Relaxed structures: amorphous Hf64Ta19Sc12Ti5 oxide

A learned potential made each cell by melting and quenching, and DFT then relaxed it at 0 K.

A cell of the glass, with its volume free (Hf21O67Sc4Ta6Ti2), relaxed in r2SCAN+rVV10:
100
Lattice="10.7391 0 0 0 10.7391 0 0 0 10.7391" pbc="T T T"
O 0.019 2.567 0.223
O 4.206 4.176 0.188
O 7.189 4.814 0.172
Sc 0.428 6.676 0.389
O 6.934 10.127 0.377
O 1.717 8.39 0.551
O 3.304 1.112 0.72
O 8.99 6.795 0.694
Hf 3.372 7.267 0.701
O 4.645 8.985 0.675
Hf 5.075 0.266 0.92
Hf 6.476 8.108 1.023
O 2.009 3.195 1.251
O 5.52 2.309 1.483
Hf 8.376 5.058 1.741
O 9.525 9.64 1.711
Hf 0.718 9.783 1.666
Ti 3.844 3.162 1.777
O 5.086 6.798 1.809
O 10.567 5.114 1.858
Ta 0.241 2.953 2.127
O 2.214 6.327 2.157
O 9.024 3.092 2.299
O 0.197 7.745 2.418
O 7.476 6.738 2.622
O 0.406 1.197 2.735
O 6.917 9.082 2.865
O 4.5 10.455 2.866
O 6.885 4.269 3.032
O 4.101 4.525 2.966
Hf 8.991 8.259 3.036
Ta 0.824 6.067 3.358
O 3.191 2.276 3.479
Hf 5.663 5.807 3.55
O 1.423 9.912 3.595
O 0.891 3.955 3.773
Sc 2.961 0.412 4.047
Hf 7.793 2.71 4.073
O 6.611 1.082 4.167
O 9.795 6.662 4.195
Ta 5.568 9.482 4.183
O 4.79 7.736 4.448
O 9.242 9.502 4.598
Hf 3.003 3.832 4.731
Hf 10.707 0.158 4.847
O 9.621 1.865 4.831
O 2.157 5.841 4.759
O 8.866 4.34 4.923
O 4.532 5.048 5.337
O 6.833 5.961 5.261
O 4.292 10.5 5.421
O 6.711 9.704 5.616
O 1.774 0.638 5.808
O 6.715 2.993 5.825
Hf 10.388 3.533 5.92
Sc 5.896 1.133 6.032
Hf 8.714 6.185 5.957
Hf 3.531 6.892 6.04
O 1.897 8.142 6.015
O 4.028 2.471 6.237
O 1.635 3.323 6.189
O 9.673 7.857 6.639
O 10.518 5.434 6.657
Hf 8.382 9.48 6.736
Hf 6.119 4.637 6.794
O 10.143 10.6 6.799
Sc 2.642 9.792 7.049
Ti 2.589 2.109 7.314
O 7.205 7.767 7.26
O 4.149 8.491 7.251
O 7.363 0.62 7.439
O 9.413 3 7.505
O 2.389 5.995 7.543
O 4.936 6.182 7.47
Hf 0.681 7.188 7.457
O 7.83 5.299 7.702
O 1.187 9.016 8.322
O 2.841 0.641 8.368
Ta 5.667 7.916 8.372
O 0.49 1.674 8.625
O 5.299 3.962 8.562
O 2.615 3.245 8.837
O 8.715 9.532 8.765
O 5.934 9.691 8.77
Hf 10.591 10.433 8.856
Hf 3.534 5.171 9.034
O 10.361 6.932 9.214
Ta 9.549 2.711 9.339
Ta 7.312 0.343 9.358
O 7.629 2.481 9.468
Hf 8.508 6.171 9.489
O 4.396 6.953 9.711
O 9.166 0.82 9.921
O 5.595 1.243 9.879
O 6.895 7.391 9.913
O 9.527 4.496 9.988
Hf 1.877 1.843 10.26
O 2.148 5.927 10.327
Hf 5.957 3.272 10.352
O 0.912 0.057 10.638

A cell of the glass, with its volume free (Hf21O67Sc4Ta6Ti2), relaxed in r2SCAN+rVV10:
100
Lattice="10.6164 0 0 0 10.6164 0 0 0 10.6164" pbc="T T T"
Sc 1.735 8.552 0.035
O 1.908 2.527 0.507
O 0.017 9.675 0.491
O 9.161 3.017 0.571
O 8.101 5.579 0.599
Ta 6.167 5.203 0.688
O 7.087 9.238 0.686
Hf 5.371 2.091 0.961
O 2.617 7.013 1.01
Hf 0.903 0.825 1.099
O 2.489 10.065 1.097
O 5.027 10.588 1.219
O 6.737 3.472 1.444
Hf 1.956 5.113 1.354
O 10.538 5.486 1.515
O 9.028 7.855 1.515
O 3.965 4.82 1.942
O 6.971 1.225 2.096
O 9.909 1.227 2.213
O 3.984 2.024 2.359
Hf 8.409 2.612 2.449
O 6.11 5.99 2.354
Ta 8.991 6.227 2.371
Ta 6.616 9.913 2.428
Sc 4.149 6.876 2.618
Hf 3.476 0.046 2.808
O 5.562 8.402 2.953
O 1.638 0.744 3.067
O 1.71 3.858 3.052
O 8.328 4.536 3.195
O 2.259 6.312 3.433
O 8.184 9.85 3.405
Hf 3.812 3.58 3.627
O 0.122 9.128 3.814
O 7.859 6.974 3.869
O 3.226 8.811 3.873
O 10.332 6.571 3.967
O 5.303 10.585 4.029
Sc 10.458 0.573 4.114
O 5.694 3.67 4.214
O 9.056 2.167 4.4
Hf 0.985 4.977 4.544
Hf 6.711 5.366 4.511
Hf 1.529 7.956 4.496
O 4.903 6.487 4.551
Hf 8.976 8.45 4.665
O 3.515 1.856 4.903
Hf 5.171 8.504 5.063
O 3 4.344 5.397
O 7.288 0.847 5.624
O 1.08 0.996 5.72
O 7.041 8.849 5.744
O 0.66 3.495 5.811
O 8.417 4.291 5.832
O 1.553 6.443 5.95
O 9.542 10.105 5.865
Hf 5.295 1.074 5.957
Ti 8.254 2.361 6.054
Ta 2.235 2.497 6.292
O 4.186 9.932 6.26
O 6.923 6.239 6.365
O 9.388 7.422 6.408
O 1.406 8.944 6.405
O 6.455 2.792 6.759
O 4.471 7.439 6.916
Ti 8.661 5.716 6.97
Hf 3.203 5.64 7.075
Hf 7.878 10.016 7.207
O 4.123 2.181 7.314
Hf 0.362 0.096 7.458
O 9.098 1.399 7.507
Hf 3.228 8.888 7.722
O 6.105 0.188 7.756
O 2.351 3.976 7.842
Hf 0.363 7.594 7.779
O 1.791 1.522 7.944
O 4.963 4.904 7.879
O 10.358 5.7 7.881
Sc 6.182 6.803 8.239
O 2.33 7.037 8.315
O 9.631 9.33 8.286
Ta 5.436 3.096 8.423
O 7.974 5.756 8.675
O 7.137 8.629 8.723
O 9.97 3.54 8.844
O 1.517 9.44 8.772
O 7.257 2.984 9.143
Hf 1.277 3.003 9.311
O 4.213 9.109 9.389
Ta 8.858 2.063 9.578
O 0.077 1.226 9.685
O 5.187 1.427 9.691
Hf 5.866 10.083 9.744
O 8.079 0.303 9.799
O 10.328 7.366 9.805
Hf 9.772 5.348 9.908
O 1.209 4.896 10.109
O 5.594 6.533 10.135
O 5.012 3.818 10.292
Hf 8.963 8.944 10.348

A cell of the glass, with its volume free (Hf21O65Sc4Ta6Ti), relaxed in r2SCAN+rVV10:
97
Lattice="10.6347 0 0 0 10.6347 0 0 0 10.6347" pbc="T T T"
O 3.684 5.012 0.133
O 9.777 6.292 0.064
O 9.302 3.491 0.288
O 7.009 2.008 0.415
Ta 7.516 3.884 0.365
Hf 8.863 0.944 0.679
Sc 3.599 3.104 0.69
Hf 1.516 0.222 0.768
Hf 5.455 0.57 1.008
O 3.983 7.285 1.029
O 3.524 10.495 0.985
Sc 10.482 8.03 1.056
Sc 0.235 4.59 1.242
O 7.416 10.366 1.324
O 1.653 8.92 1.434
O 1.207 6.33 1.544
O 10.201 10.226 1.613
Ta 3.002 5.777 1.859
O 2.162 3.935 2.042
O 4.425 2.019 2.215
O 7.111 3.936 2.224
O 5.367 9.54 2.2
Hf 3.518 8.817 2.289
O 9.344 1.952 2.371
O 8.915 7.697 2.479
O 1.556 1.171 2.619
O 4.625 4.801 2.561
O 9.698 4.828 2.843
Hf 7.209 9.2 3.05
O 3.073 6.877 3.42
Hf 10.459 0.383 3.573
Hf 2.902 2.415 3.732
Ti 9.108 6.388 3.741
Hf 8.736 3.269 3.798
Ta 5.826 4.307 3.929
O 8.681 10.127 3.994
O 6.462 7.74 4.059
O 7.521 5.422 4.157
O 3.767 9.024 4.33
O 6.931 2.753 4.48
O 0.341 6.389 4.52
O 0.629 9.489 4.531
O 6.306 10.575 4.481
O 1.407 3.483 4.702
O 4.358 3.416 4.839
O 9.542 1.695 4.867
O 3.285 0.981 4.967
O 5.187 5.727 5.211
Hf 3.67 7.141 5.326
O 8.818 7.393 5.352
O 9.44 4.3 5.538
Hf 7.916 0.578 5.627
Hf 4.623 10.333 5.569
Ta 0.775 4.957 5.747
Hf 6.865 6.909 5.841
Hf 10.595 8.282 5.929
O 2.636 5.388 6.125
O 5.203 8.177 6.346
O 2.304 8.089 6.451
O 9.097 9.873 6.604
O 7.107 4.989 6.652
Sc 4.1 3.938 6.936
O 7.951 2.201 7.019
O 0.299 6.479 7.014
O 6.462 10.608 7.086
Ta 8.506 4.07 7.317
O 4.996 2.093 7.457
O 3.834 10.111 7.514
O 0.074 1.331 7.621
O 0.066 4.086 7.632
O 7.348 7.768 7.743
O 0.482 8.995 7.761
O 2.597 2.725 7.88
O 4.756 5.258 8.249
Ta 2.353 8.665 8.301
Hf 5.75 9.032 8.267
Hf 9.855 10.413 8.417
O 8.865 5.659 8.467
Hf 6.629 1.653 8.629
Hf 3.637 1.176 8.773
O 4.088 7.898 8.806
Hf 0.877 2.589 8.887
O 7.418 3.511 9.003
Hf 0.258 5.862 8.967
O 8.189 0.512 9.298
O 2.119 10.271 9.349
O 1.623 7.288 9.388
O 5.437 0.035 9.56
Hf 8.087 7.212 9.603
Hf 4.904 6.339 9.874
O 9.428 8.721 9.924
O 4.851 2.289 10.033
O 1.022 4.341 10.002
O 6.302 8.042 10.014
O 10.603 1.044 10.179
O 2.308 1.932 10.335
O 6.816 5.638 10.511

A cell of the glass, with its volume free (Hf21O67Sc4Ta6Ti2), relaxed in r2SCAN+rVV10:
100
Lattice="10.781 0 0 0 10.781 0 0 0 10.781" pbc="T T T"
O 1.807 1.032 0.17
Ta 7.569 3.036 0.198
O 5.176 6.681 0.211
O 8.071 10.324 0.216
Ti 0.231 2.073 0.272
Ta 3.952 1.039 0.443
Hf 4.589 4.785 0.431
O 9.257 7.499 0.506
Ta 4.449 8.362 0.601
O 8.761 4.563 0.745
O 0.827 9.225 0.712
Ta 10.123 5.906 0.771
O 3.161 10.028 0.923
O 10.326 0.606 1.257
Sc 6.645 0 1.502
O 0.619 3.252 1.485
O 6.148 3.853 1.579
O 5.846 8.881 1.841
O 3.254 7.673 1.865
O 7.942 2.031 1.987
O 3.277 4.757 1.982
O 5.092 1.093 2.082
O 0.504 6.258 2.197
Hf 1.396 10.499 2.185
O 2.826 1.335 2.265
Hf 9.338 0.615 3.003
Sc 2.074 3.147 2.985
Hf 2.384 6.315 2.976
O 7.77 10.228 3.05
O 10.467 9.678 3.19
Ta 6.865 3.293 3.304
O 5.764 6.774 3.416
O 0.662 1.434 3.589
Hf 6.676 8.495 3.662
O 2.604 9.802 3.744
O 8.41 4.143 3.848
O 8.459 7.634 3.762
Hf 4.025 0.73 3.886
O 1.587 4.678 4.144
O 5.642 4.322 4.319
O 5.271 9.949 4.309
O 6.394 1.806 4.383
O 3.625 2.6 4.475
O 1.348 7.669 4.458
Hf 10.078 8.14 4.628
O 9.199 1.434 4.794
O 3.382 6.304 4.906
Hf 5.354 6.134 5.213
O 10.325 6.101 5.416
O 2.389 0.563 5.491
Hf 0.413 1.416 5.603
Ta 2.093 9.229 5.644
O 0.27 9.946 5.638
Hf 8.979 4.644 5.716
Hf 1.506 5.831 5.802
O 6.084 7.976 5.76
Sc 5.075 3.069 5.915
O 7.431 10.095 5.929
O 10.509 3.333 6.123
Hf 7.702 1.273 6.17
O 7.543 6.002 6.224
Ti 5.554 9.842 6.199
O 5.092 0.911 6.337
O 7.223 3.308 6.354
O 9.414 8.275 6.527
O 3.761 9.439 6.523
O 5.175 4.937 6.932
O 1.813 7.591 6.922
O 9.712 1.001 7.14
Hf 3.194 0.852 7.349
Hf 7.585 7.983 7.315
O 1.439 2.071 7.43
O 3.896 2.762 7.62
O 1.743 5.091 7.651
Sc 10.357 9.763 7.675
O 1.706 10.14 7.664
O 8.956 4.319 7.908
Hf 6.924 4.875 7.991
O 6.048 9.305 7.998
O 7.307 1.264 8.119
Hf 10.168 2.718 8.169
O 7.206 6.667 8.698
O 8.559 9.309 8.749
Hf 2.59 3.629 8.828
Hf 1.812 6.863 8.923
O 0.413 8.383 9.124
O 3.512 0.474 9.293
Hf 6.926 10.582 9.313
O 10.718 0.058 9.478
O 0.763 3.167 9.568
O 3.224 5.33 9.729
O 6.403 4.109 9.844
O 3.084 8.213 9.775
Hf 1.847 9.967 9.802
O 9.141 2.371 10.07
O 0.468 5.873 10.095
O 3.741 2.898 10.592
Hf 9.763 9.36 10.608
O 5.298 10.146 10.623
O 6.339 1.542 10.652

A cell of the glass, with its volume free (Hf21O66Sc3Ta7Ti), relaxed in r2SCAN+rVV10:
98
Lattice="10.8017 0 0 0 10.8017 0 0 0 10.8017" pbc="T T T"
Hf 0.967 0.296 0.198
O 7.317 5.123 0.373
O 5.496 7.322 0.378
O 6.829 10.495 0.431
O 1.656 4.308 0.581
O 7.176 2.677 0.888
O 0.007 7.712 0.92
O 2.811 7.066 0.964
Ta 8.838 4.126 1.084
O 9.963 10.48 1.092
Hf 8.317 0.997 1.449
O 5.044 3.955 1.397
Hf 3.375 5.177 1.385
O 4.562 1.018 1.469
O 9.751 2.474 1.483
O 7.796 7.377 1.495
O 2.181 10.022 1.576
O 1.548 1.73 1.701
Hf 9.3 8.697 1.795
O 10.1 5.003 2.123
Sc 1.618 8.181 2.123
Hf 0.672 3.455 2.376
Hf 5.881 7.428 2.427
Hf 3.036 0.781 2.744
Hf 5.988 2.811 2.8
O 7.808 3.962 2.884
O 4.363 6.137 2.933
O 5.179 9.142 2.941
O 6.779 0.922 2.961
O 2.287 4.574 2.983
O 9.324 0.621 3.307
O 10.662 8.846 3.335
O 7.708 9.156 3.51
O 4.128 2.419 3.624
O 1.901 7.33 3.9
O 6.866 6.603 4.005
O 1.534 0.573 4.236
O 0.212 3.174 4.23
Ta 5.962 10.426 4.261
O 3.961 10.639 4.365
Ta 10.538 10.675 4.448
Hf 7.897 4.924 4.602
Hf 2.947 5.692 4.559
O 6.133 3.775 4.701
O 9.331 6.599 4.721
Hf 7.873 8.031 5.125
Hf 0.277 7.537 5.208
O 5.854 1.097 5.41
Hf 4.519 2.729 5.649
O 2.754 3.864 5.572
O 9.523 9.079 5.612
O 1.15 9.362 5.62
O 1.204 5.847 5.747
O 4.514 6.23 5.692
O 6.345 9.216 5.849
Ti 2.697 10.531 5.905
Hf 0.576 3.907 6.013
O 9.196 4.237 5.989
O 10.163 0.633 6.07
O 7.284 6.018 6.527
O 3.706 9.27 6.586
O 3.465 1.39 6.746
Ta 5.468 5.713 7.195
O 0.563 2.397 7.275
O 5.012 3.937 7.264
Hf 10.755 9.822 7.357
O 10.75 7.817 7.514
O 1.678 10.776 7.545
Hf 5.244 9.164 7.822
O 10.714 4.808 7.937
Hf 8.677 4.928 7.897
O 9.011 10.555 8.101
O 4.667 7.151 8.194
Hf 2.182 1.786 8.344
Sc 9.613 1.799 8.446
O 8.219 3.149 8.416
O 6.108 0.056 8.653
O 2.369 3.769 8.729
O 6.957 8.431 8.73
O 6.593 5.354 8.935
O 9.023 6.48 9.245
O 0.462 9.609 9.526
Ta 7.751 10.224 9.51
Ta 0.988 4.648 9.584
O 1.461 6.478 9.559
Hf 10.622 7.71 9.603
O 4.254 9.339 9.624
O 0.481 1.737 9.686
O 5.2 2.372 9.775
O 2.84 0.781 10.016
O 8.634 1.033 10.14
Sc 3.804 7.401 10.059
O 4.253 5.159 10.216
O 9.963 4.268 10.32
Hf 7.354 7.07 10.281
Hf 4.815 0.451 10.415
Ta 5.791 4.028 10.352
O 8.763 8.721 10.407

A cell of the glass, with its volume free (Hf21O67Sc4Ta6Ti2), relaxed in r2SCAN+rVV10:
100
Lattice="10.8125 0 0 0 10.8125 0 0 0 10.8125" pbc="T T T"
O 10.246 0.712 0.136
O 7.437 1.048 0.158
Hf 3.772 9.823 0.278
Hf 10.14 4.712 0.421
O 3.148 5.635 0.465
Hf 9.91 7.785 0.62
Hf 6.607 8.241 0.745
Hf 1.1 1.676 0.845
Hf 7.526 2.92 0.901
O 5.555 3.4 0.919
O 2.993 2.606 1.259
O 4.63 0.498 1.387
O 0.666 3.605 1.43
O 2.16 9.061 1.373
Hf 8.808 10.706 1.37
O 4.693 8.435 1.454
O 8.268 4.639 1.698
O 10.644 6.207 1.847
O 10.339 9.345 1.826
O 8.162 7.344 1.875
Hf 2.486 4.461 2.031
O 5.657 6.135 1.996
O 7.007 9.87 2.011
O 8.999 2.026 2.082
Ta 4.695 2.153 2.216
O 1.175 0.594 2.538
Ti 7.344 5.955 2.708
O 2.457 6.429 2.841
O 6.617 2.123 2.881
Ta 1.199 9.566 2.859
O 4.099 3.928 3.159
Hf 4.173 7.47 3.194
O 8.797 10.797 3.466
O 3.775 1.539 3.84
O 3.037 9.131 3.795
Ta 8.417 1.842 3.938
O 1.653 4.277 3.903
Hf 0.672 6.154 3.862
O 6.031 8.049 3.887
O 0.242 8.196 4.034
Hf 6.939 9.837 4.029
O 7.531 5.9 4.474
O 10.106 2.204 4.782
Hf 3.171 3.34 4.942
O 1.182 10.395 4.893
O 5.21 10.466 4.904
O 10.244 5.069 5.043
O 4.449 6.502 4.982
Hf 3.183 0.018 5.05
O 7.861 3.299 5.243
O 7.465 0.749 5.29
O 1.617 6.821 5.52
O 7.807 8.75 5.472
O 1.997 1.835 5.628
Hf 6.476 7.031 5.803
O 4.976 2.823 5.939
Hf 0.779 8.673 6.019
Ti 0.293 1.053 6.106
Ta 9.397 3.854 6.128
O 10.032 10.346 6.261
Hf 5.811 1.079 6.362
O 3.3 4.556 6.533
Hf 3.308 6.537 6.683
O 2.687 8.921 6.71
O 3.843 0.405 6.951
O 6.228 5.334 6.994
O 4.971 7.721 7.139
O 10.172 2.429 7.233
Hf 8.508 9.317 7.262
O 10.224 8.118 7.407
O 6.265 10.12 7.525
O 9.155 5.008 7.627
O 7.635 7.516 7.632
O 1.15 0.509 7.732
Hf 5.002 3.891 7.782
O 1.641 6.599 7.973
Hf 4.29 9.356 7.962
O 6.143 1.975 8.154
Sc 10.488 6.418 8.508
O 8.482 0.16 8.568
O 3.495 2.816 8.66
Sc 7.397 5.832 8.702
Ta 2.521 1.279 8.85
O 3.888 5.723 8.821
Sc 9.893 1.64 9.201
O 4.223 0.21 9.322
Hf 6.56 0.353 9.318
O 6.237 4.278 9.41
O 1.024 2.3 9.639
O 3.283 8.371 9.552
Ta 2.316 6.595 9.775
O 0.805 5.214 9.929
O 9.18 6.258 10.12
O 5.766 9.457 10.132
O 6.396 6.734 10.241
O 0.662 7.708 10.16
O 9.057 3.238 10.306
O 2.246 0.372 10.597
Sc 5.15 5.292 10.756
O 8.472 9.092 10.805
